Relaxed structures from a DFT study of interstitial C in C (Fd-3m)

They can include metastable forms and reference structures, such as a clean host or a free molecule. Learned potentials proposed many of the starting structures, and made any amorphous part.

A periodic cell (C257, charge -1, net moment 1 μB), relaxed in r2SCAN:
257
Lattice="-7.1201 7.1201 7.1201 7.1201 -7.1201 7.1201 7.1201 7.1201 -7.1201" pbc="T T T"
C 7.119 5.99 -5.34
C 5.385 5.315 -3.605
C 8.864 5.37 -3.595
C 3.575 7.118 -3.57
C 4.462 4.439 -2.683
C 7.988 4.445 -2.69
C 2.681 6.225 -2.682
C 6.255 6.235 -2.695
C 4.456 8.014 -2.677
C 10.676 1.786 -1.783
C 5.342 3.545 -1.779
C 8.891 3.561 -1.793
C 3.572 5.334 -1.793
C 7.12 5.34 -1.793
C 5.35 7.118 -1.795
C 3.563 8.894 -1.784
C 2.662 0.894 -0.883
C 9.787 0.894 -0.89
C 4.449 2.666 -0.887
C 8.004 2.666 -0.891
C 6.231 4.447 -0.897
C 2.678 4.453 -0.899
C 9.778 4.456 -0.9
C 4.461 6.225 -0.902
C 2.679 7.99 -0.899
C 4.451 9.786 -0.89
C 2.656 11.559 -0.877
C 3.543 -0.002 0.011
C 7.117 -0.008 0.011
C 10.677 0.018 0.004
C 1.783 1.814 -0.004
C 5.338 1.775 0.005
C 8.895 1.786 0
C 3.566 3.568 -0.002
C 7.117 3.559 -0.003
C 1.786 5.339 -0.006
C 5.346 5.339 -0.006
C 8.892 5.342 -0.006
C 3.571 7.107 -0.008
C 1.791 8.862 -0.012
C 3.56 10.665 0.004
C 1.733 12.435 0.046
C 13.309 -0.664 0.85
C 0.933 11.326 0.846
C 2.644 -0.885 0.917
C 6.226 -0.892 0.896
C 9.796 -0.886 0.892
C 4.447 0.895 0.896
C 8.009 0.89 0.892
C 0.9 0.956 0.879
C 11.53 0.955 0.889
C 2.68 2.693 0.889
C 6.23 2.671 0.891
C 9.772 2.69 0.889
C 0.892 4.458 0.887
C 4.458 4.454 0.887
C 8.003 4.454 0.888
C 2.678 6.222 0.886
C 6.235 6.228 0.888
C 0.894 7.981 0.885
C 4.465 7.992 0.888
C 2.706 9.729 0.889
C 3.546 -1.78 1.781
C 7.119 -1.779 1.78
C 10.692 -1.78 1.78
C 5.335 0.002 1.782
C 8.903 0.002 1.779
C 1.829 0.101 1.8
C 12.409 0.101 1.761
C -0.001 1.825 1.78
C 3.583 1.816 1.786
C 7.119 1.78 1.78
C 10.655 1.816 1.775
C 1.786 3.576 1.782
C 5.35 3.57 1.782
C 8.888 3.57 1.779
C -0.001 5.34 1.78
C 3.568 5.34 1.78
C 7.119 5.341 1.78
C 1.786 7.104 1.779
C 5.349 7.112 1.779
C -0.001 8.855 1.78
C 3.582 8.866 1.776
C 1.828 10.57 1.768
C -0.001 11.816 1.78
C 11.594 -0.885 2.644
C 2.649 11.565 2.649
C 4.442 -0.886 2.669
C 8.012 -0.892 2.664
C 0.929 -0.664 2.711
C 6.229 0.89 2.669
C 9.791 0.895 2.664
C -0.902 0.956 2.681
C 2.708 0.955 2.672
C 0.894 2.698 2.675
C 4.466 2.69 2.671
C 8.008 2.671 2.67
C -0.894 4.458 2.674
C 2.678 4.458 2.674
C 6.235 4.454 2.673
C 9.78 4.454 2.673
C 0.892 6.222 2.673
C 4.458 6.226 2.673
C 8.003 6.228 2.673
C -0.897 7.981 2.676
C 2.681 7.987 2.672
C 0.903 9.718 2.684
C 4.448 9.786 2.665
C -0.935 11.326 2.714
C 7.117 -3.55 3.549
C 7.121 -0.008 3.55
C 5.333 -1.778 3.553
C 8.906 -1.781 3.553
C 3.561 0.018 3.556
C 0.019 0.101 3.61
C -1.785 1.814 3.565
C 1.791 1.819 3.572
C 5.343 1.786 3.561
C 8.9 1.775 3.556
C 0 3.576 3.567
C 3.571 3.574 3.568
C 7.121 3.559 3.564
C -1.788 5.339 3.567
C 1.786 5.342 3.567
C 5.346 5.342 3.567
C 8.892 5.339 3.567
C -0.003 7.104 3.568
C 3.567 7.113 3.563
C -1.793 8.862 3.573
C 1.786 8.864 3.567
C -0.013 10.57 3.609
C 3.546 10.681 3.552
C 6.228 -4.43 4.433
C 4.438 -2.664 4.439
C 8.012 -2.666 4.441
C 2.655 -0.878 4.436
C 6.227 -0.894 4.441
C 8.011 0.872 4.434
C 9.789 2.666 4.448
C 4.449 8.014 4.448
C 2.664 9.785 4.445
C 4.451 0.894 4.45
C 0.89 0.955 4.49
C -0.893 2.693 4.461
C 2.677 2.69 4.459
C 6.234 2.666 4.451
C 8.007 4.447 4.457
C -2.68 4.453 4.459
C 0.893 4.458 4.459
C 4.46 4.456 4.461
C -4.463 6.225 4.462
C -0.895 6.222 4.46
C 2.678 6.228 4.459
C 6.231 6.234 4.458
C -2.681 7.99 4.46
C 0.891 7.987 4.462
C -0.892 9.729 4.488
C 7.114 -5.304 5.317
C 8.901 -3.552 5.333
C 5.331 -3.546 5.328
C 3.546 -1.773 5.327
C 7.119 -1.78 5.331
C 1.775 0.018 5.342
C 5.337 -0.007 5.332
C 8.907 -0.013 5.328
C 7.123 1.746 5.317
C 3.562 1.786 5.343
C 8.896 3.545 5.339
C -1.783 3.568 5.348
C -0.001 5.34 5.35
C 1.781 7.113 5.348
C 5.343 7.138 5.339
C -3.565 8.894 5.344
C 0.004 1.816 5.364
C 1.787 3.574 5.352
C 5.347 3.561 5.353
C -3.575 5.334 5.354
C 3.572 5.347 5.353
C 7.118 5.34 5.354
C -5.352 7.118 5.356
C -1.789 7.107 5.353
C -0.005 8.866 5.364
C 6.228 -6.165 6.191
C 4.44 -4.43 6.222
C 8.011 -4.427 6.219
C 6.225 -2.662 6.221
C 0.887 -0.886 6.223
C 4.44 -0.892 6.222
C 8.013 -0.898 6.221
C -0.885 0.895 6.228
C 2.669 0.894 6.233
C 6.227 0.867 6.218
C 8.01 2.609 6.193
C 0.89 2.69 6.247
C 4.454 2.665 6.236
C -0.894 4.454 6.24
C 2.68 4.456 6.241
C -2.683 6.225 6.243
C 0.891 6.226 6.24
C 4.463 6.242 6.244
C -0.893 7.992 6.247
C 6.25 4.445 6.251
C 7.983 6.235 6.256
C 7.099 -7.019 7.07
C 5.327 -5.301 7.108
C 3.547 -3.546 7.113
C 7.117 -3.544 7.113
C 5.332 -1.779 7.114
C 0 0.002 7.116
C 3.551 -0.007 7.118
C 7.121 -0.017 7.113
C 5.332 1.744 7.113
C -1.776 1.775 7.119
C 1.779 1.786 7.125
C 7.131 3.45 7.072
C 0.001 3.57 7.131
C 3.572 3.561 7.129
C -1.788 5.339 7.128
C 1.785 5.342 7.128
C 5.374 5.37 7.156
C 6.224 -4.422 8.006
C 4.44 -2.662 8.007
C 2.66 -0.894 8.008
C 6.226 -0.898 8.007
C 0.887 0.89 8.01
C 4.437 0.867 8.009
C 6.215 2.598 7.996
C -0.891 2.671 8.012
C 2.67 2.666 8.016
C -2.678 4.447 8.012
C 4.469 4.445 8.031
C 0.891 4.454 8.017
C 5.332 -3.544 8.899
C 3.55 -1.78 8.9
C 1.769 -0.008 8.902
C 5.332 -0.017 8.902
C 3.536 1.746 8.905
C -0.001 1.78 8.9
C 5.29 3.45 8.912
C -1.785 3.559 8.899
C 1.782 3.559 8.902
C 4.438 -4.427 9.792
C 4.44 -0.898 9.795
C -0.89 0.89 9.79
C 2.653 0.872 9.792
C 4.412 2.609 9.791
C 0.889 2.671 9.789
C 2.676 4.447 9.788
C -0.893 4.454 9.784
C 3.552 -3.552 10.683
C -0.003 0.002 10.684
C 3.547 -0.013 10.689
C -1.782 1.786 10.676
C 1.774 1.775 10.681
C 3.558 3.545 10.677
C 0.883 0.895 11.572
C 2.667 2.666 11.57
